Relaxed crystal structures

Au2GaAl3 (Pn-3m), relaxed in PBEsol:
{"group": "Pn-3m", "origin": 1, "cell": {"a": 6.015}, "sites": [["Ga", "2a", 0, 0, 0], ["Au", "4b", 0.25, 0.25, 0.25], ["Al", "6d", 0, 0.5, 0.5]]}

Li3Au2Ga3 (P-4m2), relaxed in PBEsol:
{"group": "P-4m2", "cell": {"a": 4.354, "c": 6.263}, "sites": [["Ga", "1a", 0, 0, 0], ["Ga", "1b", 0.5, 0.5, 0], ["Ga", "1c", 0.5, 0.5, 0.5], ["Li", "1d", 0, 0, 0.5], ["Au", "2g", 0, 0.5, 0.2546], ["Li", "2g", 0, 0.5, 0.7395]]}

Au2GaAl3 (I-42d), relaxed in r2SCAN:
{"group": "I-42d", "cell": {"a": 6.031, "c": 11.987}, "sites": [["Ga", "4a", 0, 0, 0], ["Al", "4b", 0, 0, 0.5], ["Al", "8c", 0, 0, 0.2491], ["Au", "8d", 0.2552, 0.25, 0.125]]}

Au2GaAl3 (R3m), relaxed in r2SCAN:
{"group": "R3m", "cell": {"a": 4.255, "c": 20.874}, "sites": [["Ga", "3a", 0, 0, 0], ["Au", "3a", 0, 0, 0.1255], ["Al", "3a", 0, 0, 0.2492], ["Al", "3a", 0, 0, 0.4989], ["Au", "3a", 0, 0, 0.6231], ["Al", "3a", 0, 0, 0.7493]]}

Au2GaAl3 (P-4m2), relaxed in PBEsol:
{"group": "P-4m2", "cell": {"a": 4.234, "c": 6.054}, "sites": [["Ga", "1a", 0, 0, 0], ["Al", "1b", 0.5, 0.5, 0], ["Al", "1c", 0.5, 0.5, 0.5], ["Al", "1d", 0, 0, 0.5], ["Au", "2g", 0, 0.5, 0.2544]]}
